Relaxed surfaces of TaC2Ti2N (P63/mmc)

Miller indices refer to the conventional cell with roughly a = 3.1 Å, c = 30.2 Å. A slab's termination, or an adsorbate's site, needn't be the most stable one. Unless it was free, the lattice is the bulk crystal's, which may come from another functional.

A (10-18) slab (40 C, 20 N, 20 Ta and 40 Ti atoms), relaxed in r2SCAN:
120
Lattice="3.0697 0 0 0 36.9041 0 0 0 26.5623" pbc="T T F"
C 0 22.294 7.586
C 1.535 15.716 8.249
Ti 0 20.479 8.392
Ti 0 29.51 8.454
Ta 1.535 22.983 8.746
C 0 3.062 8.822
C 0 12.24 8.764
C 0 6.224 8.879
C 0 33.871 8.943
Ti 1.535 1.529 9.029
Ta 1.535 4.655 8.993
N 0 9.201 8.959
Ti 1.535 10.781 8.983
Ta 1.535 13.853 8.967
N 0 36.9 9.004
Ti 1.535 7.721 9.07
N 0 18.545 9.076
N 0 27.692 9.11
Ta 1.535 32.4 9.057
Ti 1.535 35.401 9.146
Ti 0 16.437 9.296
C 1.535 21.022 9.63
C 1.535 30.161 9.567
Ti 0 25.786 9.818
Ti 1.535 18.873 10.337
C 0 23.696 10.337
C 0 14.481 10.385
Ti 1.535 28.198 10.483
N 1.535 7.728 11.049
C 1.535 10.734 11.012
C 1.535 1.531 11.071
Ta 0 3.122 11.098
C 1.535 4.703 11.072
Ti 0 6.17 11.128
Ti 0 9.299 11.1
Ta 0 12.348 11.109
N 1.535 16.982 11.109
Ta 0 21.608 11.122
N 1.535 26.147 11.102
Ta 0 30.776 11.119
N 1.535 35.408 11.138
Ti 0 0.058 11.151
C 1.535 32.391 11.168
Ti 0 33.862 11.205
Ti 1.535 14.986 11.75
C 0 19.488 11.823
Ti 1.535 24.112 11.792
C 0 28.666 11.863
C 1.535 12.981 12.56
Ti 0 17.482 12.566
C 1.535 22.144 12.59
Ti 0 26.664 12.647
Ti 1.535 4.667 13.228
N 0 6.217 13.245
C 0 9.217 13.215
Ta 1.535 10.841 13.232
C 0 0.016 13.272
Ta 1.535 1.6 13.281
C 0 3.183 13.291
Ti 1.535 7.763 13.272
N 0 15.463 13.265
Ta 1.535 20.052 13.281
N 0 24.641 13.297
Ta 1.535 29.262 13.33
C 0 30.886 13.347
Ti 1.535 32.34 13.291
N 0 33.886 13.318
Ti 1.535 35.436 13.334
Ti 0 13.44 13.915
C 1.535 17.96 13.972
Ti 0 22.621 13.996
C 1.535 27.122 14.002
C 0 11.437 14.699
C 0 20.616 14.739
Ti 1.535 15.991 14.771
Ti 1.535 25.117 14.813
Ti 0 3.141 15.412
N 1.535 4.695 15.424
Ti 0 6.241 15.357
C 1.535 7.712 15.394
Ta 0 9.327 15.443
Ta 0 18.495 15.44
Ti 0 33.933 15.434
Ta 0 0.077 15.465
C 1.535 1.668 15.492
N 1.535 13.956 15.46
N 1.535 23.122 15.454
Ta 0 27.756 15.453
C 1.535 29.37 15.55
Ti 0 30.804 15.462
N 1.535 32.375 15.513
C 1.535 35.4 15.49
Ti 1.535 11.905 16.079
C 0 16.407 16.225
Ti 1.535 21.23 16.225
C 0 25.622 16.177
Ti 0 14.317 16.745
C 1.535 19.081 16.932
C 1.535 9.942 16.995
Ti 0 23.666 17.266
Ti 1.535 4.702 17.416
Ti 1.535 1.67 17.533
Ta 1.535 7.703 17.505
N 0 12.411 17.453
N 0 21.558 17.486
Ti 1.535 32.382 17.492
N 0 3.203 17.559
C 0 6.232 17.619
Ta 1.535 26.25 17.595
Ti 1.535 29.323 17.579
N 0 30.902 17.604
Ta 1.535 35.448 17.57
C 0 0.137 17.74
C 0 33.879 17.683
Ta 1.535 17.12 17.816
C 0 27.863 17.798
Ti 0 10.593 18.108
Ti 0 19.625 18.17
C 1.535 24.387 18.314
C 0 17.809 18.976

A (10-18) slab (40 C, 20 N, 20 Ta and 40 Ti atoms), relaxed in r2SCAN:
120
Lattice="3.0697 0 0 0 36.9041 0 0 0 25.0226" pbc="T T F"
C 0 26.557 7.481
C 0 17.218 7.571
Ti 1.535 31.106 7.647
Ti 1.535 21.773 7.658
C 1.535 4.622 8.061
C 1.535 7.777 8.144
C 1.535 13.758 8.053
C 1.535 35.447 8.141
N 1.535 1.564 8.22
Ta 0 6.208 8.244
N 1.535 10.743 8.244
Ta 0 24.715 8.155
N 1.535 29.332 8.248
Ti 0 3.09 8.257
Ti 0 9.265 8.349
Ti 0 12.305 8.28
Ta 0 15.354 8.274
N 1.535 20.023 8.334
Ta 0 33.988 8.253
Ti 0 0.072 8.355
Ti 1.535 17.912 8.634
Ti 1.535 27.248 8.571
C 0 22.464 8.777
C 0 31.74 8.762
C 1.535 25.181 9.551
Ti 0 29.688 9.623
C 1.535 15.978 9.702
Ti 0 20.385 9.66
N 0 0.063 10.349
C 0 3.08 10.3
Ta 1.535 4.666 10.336
C 0 6.244 10.325
N 0 9.261 10.326
C 0 12.263 10.311
Ta 1.535 23.063 10.299
N 0 27.719 10.292
Ta 1.535 32.342 10.302
Ti 1.535 1.61 10.369
Ti 1.535 7.704 10.395
Ti 1.535 10.836 10.399
Ta 1.535 13.866 10.41
N 0 18.476 10.413
C 0 33.958 10.362
Ti 1.535 35.424 10.408
Ti 0 25.714 10.957
C 1.535 30.213 11.006
Ti 0 16.479 11.094
C 1.535 20.988 11.076
Ti 1.535 19.001 11.849
C 0 23.675 11.761
Ti 1.535 28.238 11.752
C 0 14.491 11.883
N 1.535 26.189 12.444
Ti 0 0.075 12.542
C 1.535 1.553 12.491
Ta 0 3.132 12.511
C 1.535 4.71 12.532
Ti 0 6.188 12.48
N 1.535 7.741 12.506
Ti 0 9.281 12.547
C 1.535 10.736 12.5
Ta 0 12.364 12.536
Ta 0 21.584 12.511
Ta 0 30.804 12.487
C 1.535 32.431 12.523
Ti 0 33.886 12.476
N 1.535 35.426 12.517
N 1.535 16.978 12.579
C 0 28.676 13.14
Ti 1.535 24.166 13.174
Ti 1.535 14.93 13.27
C 0 19.492 13.262
C 1.535 22.179 13.946
Ti 0 26.688 13.929
C 1.535 12.954 14.016
Ti 0 17.453 14.066
Ti 1.535 7.743 14.615
N 0 24.691 14.609
Ta 1.535 29.301 14.612
Ti 1.535 32.331 14.623
Ti 1.535 35.463 14.628
C 0 0.019 14.698
Ta 1.535 1.597 14.686
C 0 3.184 14.723
Ti 1.535 4.653 14.654
N 0 6.2 14.674
C 0 9.21 14.661
Ta 1.535 10.825 14.721
N 0 15.448 14.73
Ta 1.535 20.105 14.723
C 0 30.905 14.711
N 0 33.906 14.697
C 1.535 27.189 15.321
Ti 0 13.479 15.4
Ti 0 22.782 15.363
C 1.535 17.986 15.472
C 0 20.703 16.246
C 0 11.427 16.261
Ti 1.535 25.255 16.388
Ti 1.535 15.919 16.452
Ti 0 6.191 16.667
N 1.535 23.144 16.689
Ta 0 27.814 16.748
Ti 0 30.862 16.743
Ti 0 33.902 16.674
Ta 0 0.055 16.779
Ti 0 3.173 16.766
N 1.535 4.7 16.803
Ta 0 9.179 16.77
N 1.535 13.836 16.775
N 1.535 32.425 16.779
C 1.535 7.72 16.881
Ta 0 18.453 16.867
C 1.535 35.39 16.879
C 1.535 1.641 16.962
C 1.535 29.409 16.97
Ti 1.535 12.061 17.376
Ti 1.535 21.394 17.365
C 0 16.61 17.541
C 0 25.949 17.452

A (10-13) slab (32 C, 16 N, 16 Ta and 32 Ti atoms), relaxed in r2SCAN with the first 53 atoms held:
96
Lattice="3.0697 0 0 1.5349 31.1963 0 0 0 29.0356" pbc="T T F"
Ti 3.07 10.356 11.739
Ti 3.07 31.114 11.728
Ta 1.535 28.478 11.948
Ti 1.535 15.403 12.157
Ti 3.07 25.841 12.167
N 1.535 8.902 12.271
Ti 1.535 23.152 12.372
Ta 3.07 20.509 12.59
C 1.535 3.488 12.672
C 3.07 14.044 12.714
Ti 3.07 7.44 12.801
N 3.07 0.919 12.91
C 1.535 18.973 13.101
C 3.07 29.529 13.142
Ta 1.535 12.54 13.233
C 1.535 26.747 13.323
C 1.535 6.107 13.365
N 3.07 24.16 13.556
Ti 3.07 17.639 13.665
C 3.07 11.035 13.752
C 1.535 21.592 13.793
Ta 3.07 4.571 13.875
Ti 1.535 1.928 14.093
N 1.535 16.178 14.195
Ti 1.535 9.677 14.309
Ti 1.535 30.435 14.298
Ta 3.07 27.798 14.518
Ti 3.07 14.723 14.727
Ti 1.535 25.162 14.737
N 3.07 8.222 14.841
Ti 3.07 22.472 14.943
C 3.07 2.808 15.242
Ta 1.535 19.829 15.16
C 1.535 13.365 15.284
Ti 1.535 6.76 15.371
N 1.535 0.24 15.48
C 3.07 18.293 15.671
C 1.535 28.849 15.712
Ta 3.07 11.86 15.803
C 3.07 5.427 15.935
C 3.07 26.067 15.893
N 1.535 23.481 16.126
Ti 1.535 16.96 16.235
C 1.535 10.356 16.322
Ta 1.535 3.891 16.445
C 3.07 20.912 16.363
Ti 3.07 1.248 16.663
N 3.07 15.498 16.765
Ti 3.07 8.997 16.879
Ti 3.07 29.755 16.868
Ta 1.535 27.118 17.088
Ti 1.535 14.044 17.297
Ti 3.07 24.482 17.307
Ta 3.07 21.691 7.685
C 1.535 20.186 7.893
C 1.535 28.2 8.308
Ti 3.07 18.9 8.642
C 1.535 22.881 8.59
N 3.07 25.515 8.717
N 1.535 17.464 9.119
Ta 3.07 29.062 9.277
Ti 3.07 0.687 9.446
Ti 1.535 26.457 9.415
Ti 3.07 16.132 9.735
Ti 3.07 23.93 9.699
Ta 1.535 21.152 10.046
C 1.535 14.672 10.075
N 1.535 1.6 10.353
C 3.07 19.603 10.541
C 1.535 30.241 10.557
Ta 3.07 13.275 10.742
C 3.07 27.505 10.759
N 1.535 24.837 11.046
C 1.535 11.711 11.092
Ti 1.535 18.307 11.136
C 3.07 22.252 11.232
N 3.07 16.823 11.591
Ti 3.07 2.492 11.687
Ti 1.535 21.887 17.292
N 1.535 7.566 17.452
C 1.535 2.137 17.811
Ti 3.07 6.09 17.91
C 3.07 12.683 17.944
C 3.07 28.095 18.048
N 1.535 30.855 17.96
Ta 1.535 11.121 18.296
C 1.535 4.774 18.5
Ta 3.07 3.228 19.006
C 3.07 9.715 18.968
Ti 1.535 0.575 19.108
Ti 1.535 8.258 19.306
N 3.07 6.898 19.922
C 3.07 1.39 20.402
Ti 1.535 5.455 20.401
C 3.07 4.126 21.131
Ta 1.535 2.603 21.335

A (10-11) slab (32 C, 16 N, 16 Ta and 32 Ti atoms), relaxed in r2SCAN with the first 55 atoms held:
96
Lattice="3.0697 0 0 1.5349 30.2766 0 0 0 29.465" pbc="T T F"
C 1.535 0.772 11.759
N 3.07 10.806 11.754
Ti 1.535 4.476 12.086
Ta 3.07 14.555 12.084
Ti 1.535 24.633 12.083
N 3.07 18.303 12.415
C 1.535 28.337 12.41
Ti 1.535 9.456 12.524
Ti 3.07 1.861 12.745
Ta 3.07 22.065 12.746
C 1.535 13.16 12.851
C 3.07 5.539 13.069
N 3.07 25.828 13.078
Ti 1.535 16.96 13.186
C 3.07 8.238 13.307
Ta 3.07 29.576 13.408
C 1.535 20.638 13.51
Ti 3.07 11.916 13.631
N 1.535 3.048 13.739
C 1.535 23.337 13.748
C 3.07 15.716 13.966
Ta 1.535 6.811 14.07
Ti 1.535 27.015 14.072
Ti 3.07 19.42 14.292
C 3.07 0.539 14.407
N 1.535 10.573 14.402
Ti 3.07 4.243 14.734
Ta 1.535 14.321 14.733
Ti 3.07 24.4 14.731
N 1.535 18.07 15.063
C 3.07 28.104 15.058
Ti 3.07 9.222 15.173
Ti 1.535 1.627 15.393
Ta 1.535 21.832 15.395
C 3.07 12.927 15.499
C 1.535 5.305 15.717
N 1.535 25.594 15.726
Ti 3.07 16.727 15.834
C 1.535 8.004 15.955
Ta 1.535 29.343 16.057
C 3.07 20.405 16.158
Ti 1.535 11.683 16.279
N 3.07 2.815 16.387
C 3.07 23.104 16.396
C 1.535 15.482 16.614
Ta 3.07 6.577 16.719
Ti 3.07 26.782 16.72
Ti 1.535 19.187 16.941
C 1.535 0.305 17.055
N 3.07 10.339 17.05
Ti 1.535 4.01 17.382
Ta 3.07 14.088 17.381
Ti 1.535 24.166 17.379
N 3.07 17.836 17.711
C 1.535 27.871 17.706
Ta 3.07 22.498 7.697
C 1.535 21.042 8.164
C 1.535 23.845 8.405
C 3.07 15.999 8.771
Ti 3.07 19.868 9.094
Ta 1.535 14.815 9.453
Ti 3.07 24.842 9.528
N 1.535 18.572 9.821
C 3.07 28.624 9.893
Ta 1.535 22.279 10.11
C 3.07 13.344 10.205
Ti 3.07 17.207 10.33
Ti 1.535 2.2 10.353
N 1.535 25.974 10.493
Ta 1.535 29.677 10.693
C 3.07 20.849 10.872
N 3.07 3.312 11.032
Ti 1.535 12.15 11.08
C 3.07 23.559 11.101
C 1.535 15.905 11.25
Ti 3.07 27.197 11.28
Ti 1.535 19.592 11.669
Ti 1.535 9.002 17.777
Ti 3.07 1.446 18.188
C 1.535 12.754 18.204
Ti 1.535 16.636 18.259
C 3.07 5.092 18.366
N 3.07 25.331 18.436
C 3.07 7.805 18.593
Ti 3.07 11.375 18.771
Ta 3.07 29.243 18.772
N 1.535 2.681 18.98
Ti 1.535 26.444 19.113
Ta 1.535 6.38 19.358
C 3.07 0.02 19.572
N 1.535 10.153 19.617
Ti 3.07 3.816 19.941
Ti 3.07 8.816 20.342
C 1.535 4.829 21.063
C 1.535 7.645 21.29
Ta 3.07 6.184 21.767

A (10-10) slab (32 C, 16 N, 16 Ta and 32 Ti atoms), relaxed in r2SCAN:
96
Lattice="3.0697 0 0 0 30.1596 0 0 0 28.1923" pbc="T T F"
Ta 0 22.62 7.741
C 1.535 21.217 8.334
C 1.535 24.022 8.334
C 0 16.323 9.314
C 0 28.916 9.314
Ti 0 20.137 9.359
Ti 0 25.102 9.359
Ti 0 2.633 9.489
Ti 0 12.447 9.489
Ta 1.535 15.194 10.013
Ta 1.535 30.046 10.013
N 1.535 3.733 10.135
N 1.535 11.347 10.135
N 1.535 18.918 10.204
Ta 1.535 22.62 10.174
N 1.535 26.322 10.204
Ti 0 17.606 10.821
Ti 0 27.633 10.821
C 0 1.327 10.976
C 0 13.753 10.976
C 0 21.266 11.053
C 0 23.973 11.053
Ti 0 4.934 11.173
Ti 0 10.146 11.173
C 1.535 6.171 11.783
C 1.535 8.909 11.783
C 1.535 16.364 11.815
C 1.535 28.875 11.815
Ti 1.535 2.473 11.946
Ti 1.535 12.607 11.946
Ti 1.535 20.084 11.934
Ti 1.535 25.155 11.934
Ta 0 7.54 12.606
Ta 0 0.025 12.749
Ta 0 15.055 12.749
N 0 3.767 12.804
N 0 11.313 12.804
N 0 18.845 12.784
Ta 0 22.62 12.835
N 0 26.395 12.784
Ti 1.535 17.576 13.606
Ti 1.535 27.664 13.606
C 1.535 1.294 13.683
Ti 1.535 5.046 13.679
Ti 1.535 10.034 13.679
C 1.535 13.785 13.683
C 1.535 21.287 13.718
C 1.535 23.952 13.718
C 0 6.208 14.474
C 0 8.872 14.474
C 0 16.374 14.51
Ti 0 20.126 14.514
Ti 0 25.113 14.514
C 0 28.865 14.51
Ti 0 2.496 14.586
Ti 0 12.584 14.586
N 1.535 3.765 15.408
Ta 1.535 7.54 15.357
N 1.535 11.315 15.408
Ta 1.535 15.105 15.444
N 1.535 18.847 15.388
N 1.535 26.393 15.388
Ta 1.535 30.134 15.444
Ta 1.535 22.62 15.586
Ti 0 17.552 16.247
Ti 0 27.687 16.247
Ti 0 5.005 16.258
Ti 0 10.075 16.258
C 0 1.284 16.377
C 0 13.795 16.377
C 0 21.25 16.409
C 0 23.989 16.409
Ti 1.535 20.014 17.019
Ti 1.535 25.226 17.019
C 1.535 6.186 17.139
C 1.535 8.894 17.139
C 1.535 16.407 17.216
C 1.535 28.832 17.216
Ti 1.535 2.526 17.371
Ti 1.535 12.553 17.371
N 0 3.838 17.988
Ta 0 7.54 18.018
N 0 11.242 17.988
N 0 18.812 18.057
N 0 26.427 18.057
Ta 0 0.114 18.179
Ta 0 14.966 18.179
Ti 1.535 17.712 18.703
Ti 1.535 27.527 18.703
Ti 1.535 5.057 18.833
Ti 1.535 10.022 18.833
C 1.535 1.243 18.879
C 1.535 13.836 18.879
C 0 6.137 19.859
C 0 8.942 19.859
Ta 1.535 7.54 20.452

A (0001) slab (32 C, 16 N, 16 Ta and 32 Ti atoms), relaxed in r2SCAN with the first 72 atoms held:
96
Lattice="6.1394 0 0 -3.0697 5.3169 0 0 0 46.3299" pbc="T T F"
C 1.535 0.886 12.535
C 4.605 0.886 12.535
C 0 3.545 12.535
C 3.07 3.545 12.535
Ti 0 1.772 13.706
Ti 3.07 1.772 13.706
Ti -1.535 4.431 13.706
Ti 1.535 4.431 13.706
N 0 0 14.976
N 3.07 0 14.976
N -1.535 2.658 14.976
N 1.535 2.658 14.976
Ti 1.535 0.886 16.254
Ti 4.605 0.886 16.254
Ti 0 3.545 16.254
Ti 3.07 3.545 16.254
C 0 1.772 17.398
C 3.07 1.772 17.398
C -1.535 4.431 17.398
C 1.535 4.431 17.398
Ta 0 0 18.753
Ta 3.07 0 18.753
Ta -1.535 2.658 18.753
Ta 1.535 2.658 18.753
C 0 1.772 20.108
C 3.07 1.772 20.108
C -1.535 4.431 20.108
C 1.535 4.431 20.108
Ti 1.535 0.886 21.252
Ti 4.605 0.886 21.252
Ti 0 3.545 21.252
Ti 3.07 3.545 21.252
N 0 0 22.53
N 3.07 0 22.53
N -1.535 2.658 22.53
N 1.535 2.658 22.53
Ti 0 1.772 23.8
Ti 3.07 1.772 23.8
Ti -1.535 4.431 23.8
Ti 1.535 4.431 23.8
C 1.535 0.886 24.971
C 4.605 0.886 24.971
C 0 3.545 24.971
C 3.07 3.545 24.971
Ta 0 0 26.293
Ta 3.07 0 26.293
Ta -1.535 2.658 26.293
Ta 1.535 2.658 26.293
C 0 1.772 27.615
C 3.07 1.772 27.615
C -1.535 4.431 27.615
C 1.535 4.431 27.615
Ti 1.535 0.886 28.786
Ti 4.605 0.886 28.786
Ti 0 3.545 28.786
Ti 3.07 3.545 28.786
N 0 0 30.056
N 3.07 0 30.056
N -1.535 2.658 30.056
N 1.535 2.658 30.056
Ti 0 1.772 31.333
Ti 3.07 1.772 31.333
Ti -1.535 4.431 31.333
Ti 1.535 4.431 31.333
C 1.535 0.886 32.478
C 4.605 0.886 32.478
C 0 3.545 32.478
C 3.07 3.545 32.478
Ta 0 0 33.833
Ta 3.07 0 33.833
Ta -1.535 2.658 33.833
Ta 1.535 2.658 33.833
N 0 0 7.74
Ti 1.399 0.808 8.817
Ti 4.741 0.808 8.817
Ti 3.07 3.702 8.817
C 3.07 1.772 9.77
C 0 1.74 9.913
C -1.563 4.447 9.913
C 1.563 4.447 9.913
Ta -1.527 2.663 11.191
Ta 1.527 2.663 11.191
Ta 0 5.308 11.191
Ta 0 0 11.325
C 1.553 0.897 35.221
C 4.586 0.897 35.221
C 0 3.545 35.157
C 3.07 3.524 35.221
Ti 0 1.822 36.278
Ti -1.492 4.406 36.278
Ti 1.492 4.406 36.278
Ti 3.07 1.772 36.474
N -1.401 2.735 37.563
N 1.401 2.735 37.563
N 0 5.163 37.563
Ti 0 3.545 38.465
